Relaxed surfaces of Ta5Pt5Ni21Te10 (I4)

Miller indices refer to the conventional cell with roughly a = 8.4 Å, c = 19.2 Å. A slab's termination, or an adsorbate's site, needn't be the most stable one. Unless it was free, the lattice is the bulk crystal's, which may come from another functional.

A (001) slab (42 Ni, 10 Pt, 10 Ta and 20 Te atoms), relaxed in r2SCAN with the first 31 atoms held:
82
Lattice="8.545 0 0 0 8.545 0 0 0 31.5952" pbc="T T F"
Ni 4.272 0 12.692
Ni 6.843 0.873 12.685
Ni 0.873 1.702 12.685
Ni 3.404 2.528 12.679
Ni 6.017 3.404 12.679
Ni 0 4.272 12.692
Ni 2.528 5.141 12.679
Ni 5.141 6.017 12.679
Ni 7.672 6.843 12.685
Ni 1.702 7.672 12.685
Te 0 0 14.327
Te 5.116 1.73 14.37
Te 1.73 3.429 14.37
Te 6.815 5.116 14.37
Te 3.429 6.815 14.37
Ni 4.272 4.272 14.513
Te 2.556 0.857 17.104
Te 7.688 2.556 17.104
Te 4.272 4.272 17.083
Te 0.857 5.989 17.104
Te 5.989 7.688 17.104
Ni 4.272 0 18.746
Ni 3.407 2.566 18.734
Ni 5.979 3.407 18.734
Ni 0 4.272 18.746
Ni 2.566 5.138 18.734
Ni 5.138 5.979 18.734
Ni 6.841 0.849 18.757
Ni 0.849 1.704 18.757
Ni 7.696 6.841 18.757
Ni 1.704 7.696 18.757
Te 0 0 7.467
Te 5.126 1.713 7.473
Te 1.713 3.419 7.473
Te 6.832 5.126 7.473
Te 3.419 6.832 7.473
Ni 4.272 0 9.112
Ni 6.841 0.865 9.11
Ni 0.865 1.704 9.11
Ni 3.421 2.569 9.121
Ni 5.976 3.421 9.121
Ni 0 4.272 9.112
Ni 2.569 5.124 9.121
Ni 5.124 5.976 9.121
Ni 7.68 6.841 9.11
Ni 1.704 7.68 9.11
Pt 0 0 10.899
Ta 2.566 0.849 10.896
Pt 5.131 1.708 10.9
Ta 7.696 2.566 10.896
Pt 1.708 3.414 10.9
Ta 4.272 4.272 10.929
Pt 6.837 5.131 10.9
Ta 0.849 5.979 10.896
Pt 3.414 6.837 10.9
Ta 5.979 7.696 10.896
Pt 2.563 0.858 20.532
Ta 5.112 1.712 20.512
Pt 7.687 2.563 20.532
Ta 1.712 3.433 20.512
Pt 4.272 4.272 20.527
Ta 6.833 5.112 20.512
Pt 0.858 5.982 20.532
Ta 3.433 6.833 20.512
Pt 5.982 7.687 20.532
Ta 0 0 20.644
Ni 4.272 0 22.328
Ni 6.696 0.923 22.302
Ni 0.923 1.849 22.302
Ni 3.415 2.573 22.322
Ni 5.972 3.415 22.322
Ni 0 4.272 22.328
Ni 2.573 5.13 22.322
Ni 5.13 5.972 22.322
Ni 7.622 6.696 22.302
Ni 1.849 7.622 22.302
Ni 0 0 23.675
Te 2.524 0.836 23.993
Te 7.709 2.524 23.993
Te 4.272 4.272 23.968
Te 0.836 6.021 23.993
Te 6.021 7.709 23.993

A (321) slab (105 Ni, 25 Pt, 25 Ta and 50 Te atoms), relaxed in r2SCAN with the first 74 atoms held:
205
Lattice="11.3709 0 0 -4.6825 26.2965 0 0 0 26.5001" pbc="T T F"
Ni 3.059 1.868 11.201
Ni -0.732 4.538 11.229
Ta 6.874 7.248 11.224
Ni 3.123 9.957 11.256
Te 4.039 18.568 11.395
Ni 8.906 0.43 11.482
Te 5.237 3.197 11.514
Ni 0.351 21.336 11.459
Pt -3.398 24.021 11.462
Ni 6.127 11.818 11.651
Ta 2.38 14.497 11.702
Ni -1.381 17.205 11.717
Ni 0.525 2.301 11.939
Pt 8.154 4.978 11.935
Te -0.472 25.84 11.887
Ni 4.403 7.695 11.955
Te 0.762 10.455 11.993
Ni 1.651 19.056 12.154
Ta -2.12 21.758 12.168
Ni 5.504 24.465 12.182
Te -0.308 6.753 12.354
Ni 7.438 9.502 12.367
Pt 3.66 12.236 12.409
Ni -0.102 14.922 12.414
Te 7.632 17.717 12.463
Ta 9.439 2.711 12.646
Ni 5.668 5.414 12.649
Ni -2.847 26.281 12.654
Te 6.616 14.007 12.832
Ni 2.938 16.769 12.848
Pt -0.833 19.487 12.872
Ni 6.779 22.187 12.894
Te 3.145 24.959 12.924
Ni 8.704 7.27 13.078
Ta 4.972 9.977 13.115
Ni 1.18 12.651 13.135
Te 2.105 21.28 13.324
Ni -1.56 24.038 13.331
Pt 10.728 0.437 13.352
Ni 6.951 3.142 13.371
Te 3.327 5.924 13.393
Ni 8.009 11.831 13.553
Ni 4.217 14.501 13.581
Ta 0.452 17.211 13.577
Ni -3.298 19.921 13.608
Te 2.3 2.234 13.747
Ni 9.983 5.003 13.811
Pt 6.235 7.688 13.814
Ni 2.485 10.394 13.834
Te -1.185 13.16 13.867
Ni -0.294 21.781 14.004
Ni 8.251 0.872 14.07
Ta -4.042 24.46 14.054
Te 9.16 9.507 14.239
Ni 5.474 12.264 14.291
Pt 1.733 14.941 14.287
Ni -2.018 17.658 14.308
Te 5.711 20.419 14.346
Ni -0.088 2.723 14.507
Ta 7.512 5.425 14.52
Ni 3.765 8.131 14.534
Te 4.641 16.717 14.706
Ni 1.016 19.465 14.719
Te 5.893 1.383 14.815
Pt -2.761 22.2 14.761
Ni 4.847 24.885 14.766
Ni 6.785 9.948 15.007
Ta 3.018 12.674 14.998
Ni -0.753 15.377 15.001
Ni 1.2 0.436 15.2
Pt 8.799 3.154 15.224
Ni 5.04 5.854 15.246
Te 0.194 23.97 15.184
Te 1.406 8.626 15.276
Te 6.978 11.515 6.646
Ni 9.445 4.014 7.066
Te 3.191 18.404 7.172
Te 6.404 23.445 7.179
Te 6.82 4.435 7.418
Ni 4.681 11.373 7.476
Te -1.253 25.615 7.649
Ta 10.599 1.899 7.687
Pt 0.442 18.53 7.781
Te 2.213 11.576 7.916
Ni 3.975 16.079 7.857
Ni -3.417 21.493 7.878
Ni 10.174 6.048 8.105
Ta 6.142 9.281 8.097
Pt -4.091 25.891 8.156
Ni 8.227 2.285 8.282
Ni -0.436 23.272 8.302
Ni 5.372 13.529 8.435
Te -1.408 8.414 8.515
Ni -1.913 18.977 8.519
Ni -0.089 4.001 8.621
Pt 7.492 6.931 8.634
Ta 1.681 16.368 8.586
Ni 3.754 9.539 8.745
Ni 9.56 0.012 8.937
Ni 0.872 20.816 8.923
Ta -2.762 23.552 8.945
Te 7.036 19.458 9.022
Pt 2.916 14.052 9.074
Ni 4.939 18.092 9.055
Ni 6.709 11.448 9.172
Ni -0.772 16.809 9.156
Ni 1.135 1.782 9.331
Ta 8.88 4.556 9.37
Ni 5.076 7.327 9.365
Te 5.975 15.756 9.358
Te 7.164 0.403 9.526
Ni 2.316 18.649 9.614
Pt -1.517 21.319 9.581
Ni 6.079 24.024 9.647
Ni 0.41 25.3 9.563
Ni 7.994 9.133 9.841
Ta 4.321 11.834 9.852
Ni 0.554 14.511 9.908
Te 1.493 23.004 9.881
Ni 6.368 4.956 10.003
Te 2.714 7.68 10.008
Ni -2.19 25.923 10.055
Pt 10.052 2.269 10.159
Te 1.745 3.965 10.342
Ni 3.56 16.27 10.329
Ta -0.201 19.055 10.257
Ni 7.372 21.693 10.361
Ni 9.364 6.844 10.51
Ni 1.841 12.185 10.523
Te -1.796 14.983 10.464
Pt 5.57 9.543 10.598
Ta 0.032 -0.002 10.712
Ni 7.584 2.654 10.819
Ni -0.915 23.546 10.83
Te 8.544 11.337 10.961
Ni 4.871 14.088 10.97
Ni -2.708 19.468 11.021
Te 5.026 22.256 11.05
Pt 1.084 16.787 11.068
Ni 6.079 22.703 15.345
Ni 2.319 17.274 15.362
Ta -1.376 19.954 15.507
Pt 4.295 10.38 15.64
Te 0.437 4.979 15.653
Ni 8.085 7.729 15.671
Ni 0.521 13.071 15.744
Te 8.247 15.964 15.848
Ta 10.087 0.901 15.95
Ni 6.319 3.578 15.938
Ni -2.243 24.408 15.943
Ni 1.532 21.755 16.021
Ni 3.582 14.994 16.146
Pt -0.142 17.617 16.099
Ni 7.576 20.058 16.07
Te 7.224 12.177 16.214
Ni 9.351 5.439 16.315
Ta 5.588 8.138 16.447
Ni 1.806 10.858 16.44
Te 3.779 23.062 16.505
Pt 6.642 24.957 16.525
Ni 7.591 1.264 16.612
Ni -1.018 22.288 16.602
Te 2.938 19.493 16.657
Te 4.02 4.043 16.832
Ni 4.846 12.616 16.805
Ta 1.096 15.332 16.821
Ni 10.742 3.201 17.033
Ni -2.512 18.085 17.008
Ni 5.464 21.089 17.017
Pt 6.892 5.93 17.07
Ni 3.029 8.546 17.109
Ta -3.588 22.358 17.302
Ni 4.259 25.412 17.316
Te 2.745 0.163 17.365
Te -0.549 11.42 17.381
Ni 0.577 19.723 17.376
Ni 0.456 0.99 17.637
Ni 6.129 10.369 17.561
Pt 2.52 13.172 17.598
Ni -1.28 15.744 17.553
Ta 8.138 3.532 17.739
Ni 4.366 6.305 17.728
Te 9.688 7.685 17.681
Ni 1.801 17.566 17.871
Ni -0.05 5.732 18.033
Ta 3.66 10.752 18.131
Pt -1.811 20.295 18.086
Ni 5.779 23.336 18.135
Ni 7.303 8.244 18.178
Ni 0.03 13.673 18.266
Ni 5.931 4.171 18.437
Ni -3.291 24.509 18.378
Pt 9.479 1.427 18.48
Te 6.983 19.735 18.526
Te 0.414 21.872 18.529
Ta -0.575 17.828 18.641
Te 2.165 6.837 18.713
Te 3.325 15.607 18.705
Te 7.249 0.096 18.83
Ni 8.81 5.57 18.777
Pt 4.892 8.615 18.895
Ni 1.443 11.396 18.878
Ni 0.866 15.783 19.212
Te 10.478 3.788 19.524
Te -1.411 15.566 20.085

A (100) slab (63 Ni, 15 Pt, 15 Ta and 30 Te atoms), relaxed in r2SCAN:
123
Lattice="8.545 0 0 0 19.2654 0 0 0 26.933" pbc="T T F"
Ni 7.652 0.011 6.932
Te 5.007 7.017 6.968
Te 4.949 12.07 6.966
Te 0.837 17.357 7.408
Ni 0.592 1.76 7.626
Ni 0.856 8.171 7.609
Pt 5.084 9.546 7.567
Ni 0.837 10.955 7.624
Ta 5.298 19.259 7.726
Te 2.451 3.226 8.134
Pt 2.64 0.034 8.284
Ni 6.821 1.779 8.358
Ta 2.63 9.573 8.406
Ni 6.782 7.763 8.501
Ni 6.773 11.331 8.479
Ni 6.867 17.526 8.46
Te 0.039 6.135 8.993
Te 0.033 12.936 9.008
Ta 8.494 0.123 9.22
Ni 4.294 1.788 9.181
Ni 4.299 17.537 9.198
Ni 0.071 3.597 9.302
Ni 4.273 7.731 9.267
Pt 8.427 9.556 9.331
Ni 4.291 11.393 9.293
Te 6.028 3.51 9.96
Ni 1.725 7.764 9.999
Ni 1.732 11.353 10.019
Te 5.901 15.789 9.962
Ni 1.64 17.518 9.959
Ni 1.751 1.791 10.097
Ta 5.935 9.561 10.085
Pt 5.98 0.019 10.194
Ta 3.38 19.249 10.833
Te 3.393 6.096 10.906
Ni 7.669 7.716 10.91
Ni 7.651 11.403 10.912
Te 3.415 13.087 10.927
Ni 7.646 1.814 11.011
Pt 3.366 9.559 10.955
Ni 7.651 17.464 10.963
Te 0.872 15.816 11.64
Ta 0.809 9.569 11.744
Ni 5.116 1.806 11.78
Te 0.849 3.488 11.764
Ni 5.098 7.763 11.788
Ni 5.106 11.362 11.776
Ni 5.112 17.435 11.762
Pt 0.832 19.253 11.775
Ni 2.567 17.44 12.519
Ni 2.569 1.785 12.596
Te 6.836 6.109 12.604
Ni 2.536 7.756 12.613
Pt 6.826 9.564 12.638
Ni 2.514 11.378 12.601
Te 6.825 13.07 12.618
Ta 6.836 19.237 12.68
Ni 0 1.812 13.467
Te 4.272 3.433 13.467
Ni 0 7.765 13.467
Ta 4.272 9.577 13.467
Ni 0 11.369 13.467
Ni 4.272 13.248 13.467
Te 4.272 15.802 13.467
Ni 0 17.422 13.467
Pt 4.272 19.239 13.467
Ni 5.976 1.785 14.337
Te 1.709 6.109 14.329
Ni 6.009 7.756 14.32
Pt 1.719 9.564 14.295
Ni 6.031 11.378 14.332
Te 1.72 13.07 14.315
Ta 1.709 19.237 14.253
Ni 5.978 17.44 14.414
Ni 3.447 7.763 15.145
Ni 3.429 1.806 15.153
Te 7.696 3.488 15.169
Ta 7.736 9.569 15.189
Ni 3.439 11.362 15.157
Ni 3.433 17.435 15.171
Pt 7.713 19.253 15.158
Te 7.673 15.816 15.293
Ni 0.899 1.814 15.922
Te 5.152 6.096 16.027
Ni 0.876 7.716 16.023
Pt 5.179 9.559 15.978
Ni 0.894 11.403 16.021
Te 5.13 13.087 16.006
Ni 0.894 17.464 15.97
Ta 5.165 19.249 16.1
Pt 2.565 0.019 16.739
Ni 6.794 1.791 16.836
Ta 2.61 9.561 16.848
Ni 6.82 7.764 16.934
Ni 6.813 11.353 16.914
Te 2.517 3.51 16.973
Te 2.644 15.789 16.971
Ni 6.905 17.518 16.974
Ni 8.474 3.597 17.631
Pt 0.118 9.556 17.602
Ni 4.254 11.393 17.64
Ta 0.051 0.123 17.713
Ni 4.272 7.731 17.666
Ni 4.246 17.537 17.735
Ni 4.251 1.788 17.752
Te 8.506 6.135 17.94
Te 8.512 12.936 17.925
Ni 1.763 7.763 18.432
Ta 5.915 9.573 18.527
Ni 1.772 11.331 18.454
Ni 1.678 17.526 18.473
Pt 5.905 0.034 18.649
Ni 1.724 1.779 18.575
Te 6.094 3.226 18.799
Ta 3.247 19.259 19.207
Ni 7.953 1.76 19.307
Ni 7.689 8.171 19.324
Ni 7.708 10.955 19.309
Pt 3.461 9.546 19.366
Te 7.708 17.357 19.525
Ni 0.893 0.011 20.001
Te 3.538 7.017 19.965
Te 3.596 12.07 19.967

A (132) slab (84 Ni, 20 Pt, 20 Ta and 40 Te atoms), relaxed in r2SCAN with the first 67 atoms held:
164
Lattice="11.3709 0 0 1.4718 23.7746 0 0 0 26.1452" pbc="T T F"
Pt 0.639 2.113 10.983
Ta 7.062 14.001 10.972
Te 6.708 20.946 11.087
Ni 3.122 2.92 11.202
Ni 9.544 14.807 11.202
Ni 2.665 9.916 11.282
Ni 9.073 21.82 11.261
Te 5.51 3.798 11.411
Ta 5.135 10.745 11.5
Pt 11.554 22.622 11.499
Te 4.798 17.678 11.62
Ni 7.621 11.569 11.719
Ni 0.746 6.668 11.796
Ni 7.14 18.561 11.804
Ni 2.649 23.448 11.755
Te 3.577 0.506 11.899
Ta 3.233 7.467 12.026
Pt 9.626 19.37 12.017
Te 2.877 14.425 12.133
Ni 5.699 8.328 12.237
Ni 12.11 20.176 12.221
Ni 10.162 3.404 12.312
Ni 5.237 15.295 12.326
Te 3.138 21.051 12.42
Ta 1.279 4.218 12.535
Pt 7.706 16.113 12.538
Te 0.944 11.152 12.653
Ni 8.251 0.15 12.837
Ni 3.735 5.003 12.762
Ni 3.301 12.037 12.837
Ni 10.176 16.924 12.78
Te 1.163 17.799 12.944
Ni 6.27 5.827 12.994
Ta 10.722 0.961 13.063
Pt 5.778 12.848 13.054
Te 10.394 7.899 13.167
Ni 8.257 13.657 13.243
Ni 1.822 1.757 13.282
Ni 1.384 8.769 13.354
Ni 7.791 20.681 13.355
Te 10.632 14.507 13.492
Pt 3.85 9.592 13.585
Ta 10.273 21.481 13.574
Te 8.447 4.651 13.688
Ni 6.333 10.399 13.803
Ni 1.384 22.287 13.803
Ni 10.812 5.524 13.863
Ni 5.875 17.396 13.884
Te 8.721 11.278 14.013
Pt 1.922 6.327 14.1
Ta 8.346 18.224 14.102
Te 6.537 1.382 14.222
Ni 10.832 19.048 14.321
Ni 8.879 2.266 14.406
Ni 4.388 7.153 14.357
Ni 3.957 14.148 14.398
Te 6.787 7.986 14.5
Pt 11.365 3.074 14.619
Ta 6.444 14.946 14.628
Te 6.088 21.904 14.735
Ni 2.478 3.881 14.823
Ni 8.909 15.807 14.838
Ni 2.001 10.884 14.913
Ni 8.448 22.774 14.928
Te 4.877 4.756 15.021
Ta 4.489 11.697 15.137
Pt 10.917 23.593 15.14
Te 9.855 20.972 7.421
Te 6.279 16.3 7.491
Ni 3.646 8.791 7.799
Ni 12.289 21.601 8.135
Ni 1.686 5.434 8.218
Te 3.492 22.222 8.248
Te 1.506 16.995 8.425
Ni 7.932 17.826 8.395
Ta 3.905 6.536 8.509
Te 3.54 13.435 8.475
Pt 10.411 18.395 8.47
Ni 6.076 7.501 8.647
Ni 10.92 2.361 8.752
Te 1.713 10.116 8.812
Te 8.521 10.542 8.804
Ni 5.777 14.359 8.867
Ta 1.905 3.101 8.981
Pt 8.299 15.199 8.962
Ni 4.174 4.134 9.118
Te 11.173 6.813 9.248
Ni 1.574 19.328 9.192
Ni 10.417 22.855 9.179
Ni 3.927 11.104 9.304
Ni 10.84 15.929 9.342
Ta 12.781 23.751 9.385
Pt 6.377 11.908 9.488
Ni 2.358 0.716 9.67
Ni 2.065 7.776 9.66
Ni 8.852 12.785 9.739
Ni 8.527 19.791 9.689
Te 11.189 13.514 9.799
Ni 1.9 14.838 9.767
Te 9.126 3.66 9.955
Ta 11.006 20.469 9.967
Pt 4.491 8.683 10.059
Ni 11.504 4.51 10.164
Ni 6.484 16.502 10.211
Ni 2.089 21.396 10.25
Ni 6.927 9.446 10.287
Ta 9.005 17.252 10.426
Te 7.207 0.38 10.456
Pt 2.557 5.376 10.555
Ni 4.563 22.142 10.618
Ni 9.524 1.276 10.722
Ni 5.074 6.164 10.65
Ni 11.503 17.997 10.743
Te 7.445 7.056 10.782
Ni 4.553 13.209 10.773
Ni 6.979 12.508 15.333
Te 4.095 18.648 15.27
Ni 0.554 0.616 15.363
Ni 11.449 7.676 15.439
Ni 6.49 19.525 15.472
Pt 8.985 20.307 15.536
Te 2.877 1.537 15.621
Ni 9.558 13.259 15.615
Ta 2.569 8.455 15.694
Ni 5.087 9.243 15.847
Ni 9.429 4.287 15.907
Te 2.312 15.331 15.903
Ni 4.593 16.263 15.992
Ni 11.396 21.184 15.956
Pt 7.079 17.046 16.066
Te 2.427 22.005 16.147
Ta 0.631 5.198 16.215
Ni 3.153 5.986 16.396
Te 11.76 12.132 16.423
Ni 2.728 12.975 16.356
Ni 9.495 17.914 16.443
Ni 7.69 1.178 16.455
Ta 10.125 1.873 16.749
Pt 5.197 13.877 16.71
Ni 1.154 2.721 16.917
Ni 0.802 9.757 16.857
Ni 7.631 14.655 16.948
Te 11.702 18.917 16.939
Ni 10.075 6.271 17.058
Pt 3.285 10.562 17.137
Te 10.049 15.465 17.115
Ni 7.436 21.451 17.061
Ni 5.801 11.378 17.238
Ta 9.662 22.605 17.158
Ni 5.254 18.281 17.44
Ni 12.021 23.289 17.368
Te 8.057 12.309 17.611
Pt 1.323 7.292 17.698
Ni 3.909 8.049 17.708
Te 10.301 8.561 17.836
Ta 7.528 18.978 17.754
Te 7.988 3.362 17.864
Ni 9.719 20.234 17.882
Pt 10.689 3.927 18.145
Ta 5.924 16.095 18.138
Ni 1.669 4.611 18.279
Ni 8.217 16.718 18.355
Te 3.525 5.98 18.951
Te 5.017 9.862 18.974

A (231) slab (105 Ni, 25 Pt, 25 Ta and 50 Te atoms), relaxed in r2SCAN with the first 82 atoms held:
205
Lattice="11.3709 0 0 4.6825 26.2965 0 0 0 27.8422" pbc="T T F"
Ni 6.333 7.24 11.672
Ta 5.773 9.799 11.692
Ni 5.212 12.355 11.7
Ni 9.545 0.835 11.935
Te 4.374 19.543 11.872
Ni 3.95 22.028 11.887
Pt 14.764 24.578 11.923
Te 9.104 3.319 11.973
Ni 8.244 10.494 12.137
Ta 7.7 13.065 12.154
Ni 7.168 15.625 12.176
Te 6.349 22.805 12.336
Pt 0.639 1.553 12.399
Ni 11.462 4.11 12.411
Te 11.038 6.598 12.448
Ni 5.86 25.291 12.413
Ni 10.157 13.748 12.604
Ta 9.654 16.32 12.633
Ni 9.086 18.879 12.649
Ni 3.122 2.259 12.848
Te 8.259 26.044 12.797
Pt 2.567 4.82 12.859
Ni 2.027 7.372 12.89
Te 12.959 9.857 12.924
Ni 12.691 14.466 13.07
Ni 12.12 17.079 13.089
Ta 11.556 19.606 13.103
Ni 11.002 22.174 13.12
Te 5.51 3.035 13.309
Ni 5.046 5.536 13.28
Pt 4.496 8.091 13.336
Ni 3.93 10.646 13.361
Te 3.498 13.136 13.384
Ni 14.042 20.328 13.557
Ta 13.484 22.872 13.566
Ni 12.933 25.425 13.587
Te 7.421 6.274 13.77
Ni 6.965 8.794 13.807
Pt 6.416 11.355 13.805
Ni 5.863 13.919 13.81
Te 5.444 16.393 13.85
Ni 4.594 23.574 14.024
Ta 15.405 26.132 14.044
Ni 10.162 2.392 14.052
Te 9.324 9.58 14.224
Ni 8.9 12.065 14.239
Pt 8.343 14.615 14.275
Ni 7.806 17.169 14.287
Te 7.365 19.652 14.326
Ni 1.822 0.531 14.49
Ta 1.279 3.102 14.507
Ni 12.117 5.662 14.528
Te 11.298 12.842 14.688
Ni 10.809 15.328 14.765
Pt 10.271 17.886 14.752
Ni 9.723 20.443 14.763
Te 9.299 22.932 14.8
Ni 3.735 3.785 14.956
Ta 3.233 6.356 14.985
Ni 2.665 8.916 15.002
Te 13.209 16.08 15.149
Ni 12.755 18.592 15.2
Pt 12.2 21.153 15.211
Ni 11.659 23.706 15.243
Te 11.22 26.19 15.276
Ni 6.27 4.502 15.423
Ni 5.699 7.116 15.442
Ta 5.135 9.643 15.456
Ni 4.58 12.21 15.472
Ni 14.678 21.869 15.632
Ni 8.879 0.683 15.713
Te 8.447 3.173 15.736
Te 3.772 19.369 15.661
Pt 14.128 24.424 15.688
Ni 7.621 10.364 15.909
Ta 7.062 12.909 15.918
Ni 6.512 15.461 15.939
Te 5.682 22.607 16.122
Pt 11.365 1.392 16.157
Ni 10.812 3.956 16.163
Te 10.394 6.43 16.202
Ni 5.226 25.127 16.16
Ni 4.002 9.086 7.55
Ta 4.648 6.788 7.631
Ta 6.348 9.59 7.919
Ni 6.236 12.129 7.918
Te 10.258 1.439 8.14
Ni 6.93 7.273 8.167
Ni 8.557 10.707 8.321
Ni 8.293 15.611 8.384
Te 11.65 6.497 8.491
Ta 8.383 13.16 8.496
Ni 1.342 1.669 8.813
Ni 12.092 4.065 8.822
Ni 9.462 7.704 8.839
Ni 10.583 14.21 8.805
Te 6.858 25.204 8.806
Ta 10.49 16.735 8.888
Te 3.939 2.36 9.037
Pt 3.234 4.991 9.042
Ni 2.618 7.454 9.045
Ni 9.818 19.05 8.956
Te 2.206 9.959 9.06
Te 4.322 13.19 9.293
Ni 12.048 22.106 9.337
Ni 12.772 17.242 9.434
Ta 12.141 19.574 9.358
Ni 4.621 10.727 9.506
Ni 5.623 5.642 9.641
Pt 5.077 8.209 9.721
Te 6.292 16.498 9.701
Ni 14.416 20.634 9.818
Ni 13.765 25.622 9.809
Ni 6.585 14.028 9.945
Ta 14.247 23.128 9.867
Te 8.047 6.126 10.08
Ni 7.574 8.913 10.05
Te 9.998 9.714 10.167
Pt 7.046 11.474 10.165
Ta 0.04 0.016 10.265
Ni 10.832 2.55 10.326
Ni 5.25 23.826 10.294
Ni 9.546 12.21 10.428
Ni 8.519 17.326 10.463
Te 8.015 19.822 10.515
Pt 8.988 14.786 10.624
Ni 2.543 0.719 10.744
Ni 1.324 5.804 10.726
Te 10.012 23.104 10.717
Ta 1.869 3.261 10.752
Te 11.907 13.065 10.761
Ni 11.476 15.532 10.918
Ni 10.388 20.628 10.963
Ni 7.815 24.366 10.964
Pt 10.917 18.063 11.094
Ni 4.383 3.936 11.196
Ta 3.797 6.446 11.194
Ni 3.256 9.086 11.236
Ni 12.333 23.887 11.329
Te 7.213 0.062 11.388
Te 13.902 16.216 11.425
Ni 13.408 18.767 11.454
Pt 12.817 21.326 11.553
Ni 9.569 13.592 16.337
Ta 8.988 16.17 16.417
Ni 8.401 18.749 16.381
Pt 1.94 4.652 16.543
Ni 2.483 2.087 16.572
Te 7.576 25.91 16.635
Ni 1.378 7.213 16.66
Ni 11.492 16.851 16.815
Te 12.342 9.673 16.892
Ta 10.908 19.432 16.879
Ni 10.355 21.991 16.858
Pt 3.883 7.93 16.975
Ni 3.323 10.423 17.049
Te 4.863 2.858 17.097
Ni 4.413 5.344 17.113
Te 3.026 12.83 17.338
Ni 13.397 20.115 17.267
Ni 12.235 25.248 17.316
Ni 6.324 8.598 17.426
Ni 5.255 13.765 17.417
Ta 12.83 22.678 17.354
Pt 5.767 11.186 17.488
Te 6.764 6.145 17.61
Ni 9.488 2.252 17.836
Ni 4.597 20.784 17.767
Ni 15.33 23.392 17.757
Ta 14.76 25.972 17.83
Ni 8.287 11.908 17.853
Ni 7.166 17.071 17.884
Pt 7.74 14.467 17.951
Te 6.742 19.468 18.149
Ni 11.486 5.5 18.215
Ni 1.194 0.377 18.293
Ta 0.635 2.937 18.291
Ni 10.27 15.131 18.289
Ni 9.05 20.291 18.323
Pt 9.674 17.725 18.406
Te 10.488 12.715 18.489
Ni 3.116 3.654 18.665
Ta 2.554 6.129 18.681
Ni 2.332 8.533 18.713
Ni 12.237 18.399 18.721
Ni 10.988 23.524 18.825
Pt 11.568 20.974 18.898
Ni 4.787 7.04 19.014
Te 5.579 15.595 18.986
Te 7.431 9.978 19.111
Te 10.648 25.89 19.158
Ni 8.225 0.483 19.255
Ni 14.017 21.701 19.309
Pt 13.466 24.239 19.321
Te 14.421 19.29 19.419
Ni 10.352 3.988 19.65
Ni 4.588 24.886 19.693
Pt 10.692 1.193 19.88
Te 4.893 22.451 19.906
Te 11.387 16.494 19.985
Te 9.432 22.038 19.99
Ni 1.959 2.149 20.11
Te 8.409 2.695 20.238
Pt 1.355 4.581 20.245
Te 6.186 26.226 20.937

A (121) slab (63 Ni, 15 Pt, 15 Ta and 30 Te atoms), relaxed in r2SCAN with the first 41 atoms held:
123
Lattice="11.3709 0 0 -1.7389 16.5018 0 0 0 25.3181" pbc="T T F"
Ni 10.162 2.905 11.198
Ni 0.746 6.21 11.204
Ni 2.665 9.498 11.208
Ni 4.58 12.826 11.204
Ni 6.512 16.111 11.204
Ta 1.279 3.673 11.547
Ta 7.062 13.581 11.546
Ta 10.722 0.375 11.555
Ta 3.233 6.962 11.557
Ta 5.135 10.282 11.554
Ni 1.822 1.126 11.897
Ni 3.735 4.413 11.895
Ni 5.699 7.779 11.901
Ni 7.621 11.061 11.9
Ni 9.544 14.341 11.9
Ni 6.27 5.19 12.254
Te 6.537 0.608 12.766
Te 8.447 3.919 12.754
Te 10.394 7.209 12.751
Te 0.944 10.502 12.757
Te 2.877 13.816 12.76
Ni 8.879 1.451 13.086
Ni 10.812 4.754 13.065
Ni 1.384 8.039 13.073
Ni 3.301 11.347 13.078
Ni 5.237 14.645 13.087
Pt -0.006 2.216 13.425
Pt 1.922 5.509 13.425
Pt 3.85 8.815 13.431
Pt 5.778 12.114 13.42
Pt 7.706 15.42 13.425
Ni 8.257 12.883 13.735
Ni 2.478 2.98 13.754
Ni 4.388 6.285 13.809
Ni 6.333 9.578 13.774
Ni -1.195 16.182 13.792
Te 2.902 0.518 14.093
Te 4.877 3.813 14.087
Te 6.787 7.084 14.082
Te 8.721 10.412 14.12
Te -0.739 13.683 14.114
Ni 7.687 15.601 7.435
Ni 10.968 2.421 7.504
Ni 1.855 5.556 7.467
Ni 3.337 9.111 7.527
Ni 5.499 12.185 7.487
Ta 0.318 0.12 7.849
Ta 1.914 3.068 7.825
Ta 4.022 6.804 7.797
Ta 5.646 9.684 7.82
Ta 7.7 13.211 7.899
Ni 4.106 4.291 8.071
Ni 7.896 10.78 8.057
Ni -1.381 14.163 8.107
Ni 6.309 7.397 8.241
Ni 2.564 0.783 8.318
Te 7.407 0.147 8.617
Te -0.135 6.703 8.613
Te 3.533 13.429 8.72
Ni 1.322 14.793 8.743
Te 9.161 3.505 8.906
Te 1.567 10.117 8.972
Ni 0.165 4.322 9.24
Ni 5.885 14.247 9.246
Ni 9.637 1.037 9.266
Ni 2.07 7.632 9.272
Ni 3.938 10.979 9.288
Pt 0.668 1.846 9.782
Pt 2.562 5.144 9.785
Pt 4.472 8.453 9.782
Pt 6.372 11.741 9.78
Pt 8.34 15.048 9.783
Ni 8.882 12.503 9.931
Ni 3.151 2.602 10.026
Ni 5.05 5.927 9.969
Ni 6.949 9.204 10.01
Te 9.292 10.038 10.066
Te -0.087 13.293 10.131
Ni -0.548 15.812 10.098
Te 5.495 3.482 10.181
Te 3.696 0.092 10.401
Te 7.469 6.688 10.365
Ni 9.501 3.302 14.913
Ni 0.08 6.598 14.94
Ni 1.966 9.884 14.923
Ni 3.915 13.233 14.924
Ni 5.864 16.476 14.94
Ta 10.08 0.745 15.319
Ta 0.632 4.059 15.313
Ta 2.564 7.359 15.326
Ta 4.481 10.653 15.315
Ta 6.421 13.954 15.324
Ni 1.214 1.52 15.625
Ni 3.149 4.801 15.608
Ni 5.063 8.099 15.621
Ni 6.976 11.381 15.613
Ni 8.921 14.706 15.606
Ni 9.555 12.105 16.01
Ni 8.25 1.82 16.627
Te 7.898 4.234 16.585
Ni 10.17 5.107 16.635
Te 0.324 10.845 16.602
Ni 2.634 11.707 16.637
Ni 0.738 8.442 16.66
Te 2.367 14.123 16.72
Ni 4.608 15.025 16.668
Pt 5.117 12.479 17.048
Pt 10.735 2.572 17.066
Pt 1.307 5.881 17.083
Pt 3.242 9.202 17.079
Pt 7.088 15.756 17.101
Ni 1.901 3.315 17.321
Ni 3.833 6.614 17.331
Ni 5.787 9.934 17.317
Ni -1.723 16.477 17.287
Ni 7.586 13.219 17.39
Te 8.008 10.844 17.849
Te 4.072 4.245 17.856
Te 10.513 7.137 17.944
Te 9.827 14.088 17.867
Te 6.721 0.521 18.024
Te 1.052 1.571 18.818
Te 4.935 8.215 18.827
